Relaxed structures from a DFT study of gaseous SiCl3(O2CH); name: trichloro(formato)silane

They can include metastable forms and fragments. An ion may have rearranged or come apart. Learned potentials proposed many of the starting structures.

The cation of SiCl3(O2CH) (1 C, 3 Cl, 1 H, 2 O and 1 Si atoms, charge +1, doublet), relaxed in ωB97X-D3(BJ):
8
pbc="F F F"
Si 1.169 -0.114 0.032
Cl 2.069 -1.041 -1.453
Cl 2.221 1.248 0.99
Cl 0.269 -1.444 1.334
O -0.251 0.635 -0.581
C -1.443 0.339 -0.227
O -1.771 -0.521 0.607
H -2.264 0.897 -0.702

The anion of SiCl3(O2CH) (1 C, 3 Cl, 1 H, 2 O and 1 Si atoms, charge -1, doublet), relaxed in ωB97X-D3(BJ):
8
pbc="F F F"
Si 1.285 -0.113 0.049
Cl 0.94 -0.843 -1.909
Cl 1.114 2.091 -0.433
Cl 2.04 -1.974 0.98
O -0.247 -0.234 0.795
C -1.39 0.232 0.308
O -2.421 0.229 0.931
H -1.32 0.612 -0.722

The neutral form of SiCl2(O2CH) (1 C, 2 Cl, 1 H, 2 O and 1 Si atoms, doublet), relaxed in ωB97X-D3(BJ):
7
pbc="F F F"
Si -1.22 -0.235 -0.207
Cl -2.524 -0.988 1.165
Cl -1.635 1.73 -0.545
O 0.277 -0.348 0.56
C 1.4 -0.112 -0.148
O 1.413 0.135 -1.318
H 2.289 -0.181 0.493

The cation of SiCl2(O2CH) (1 C, 2 Cl, 1 H, 2 O and 1 Si atoms, charge +1, singlet), relaxed in ωB97X-D3(BJ):
7
pbc="F F F"
Si -0.883 0.105 -0.041
Cl -2.064 -1.255 0.71
Cl -1.639 1.697 -0.88
O 0.537 0.439 0.96
C 1.232 -0.147 0.057
O 0.503 -0.563 -0.913
H 2.313 -0.277 0.107

The anion of SiCl2(O2CH) (1 C, 2 Cl, 1 H, 2 O and 1 Si atoms, charge -1, singlet), relaxed in ωB97X-D3(BJ):
7
pbc="F F F"
Si -1.669 0.054 0.241
Cl -1.261 1.19 -1.608
Cl -1.217 -1.941 -0.594
O -0.116 0.324 1.003
C 1.083 0.168 0.47
O 2.114 0.378 1.065
H 1.067 -0.173 -0.576
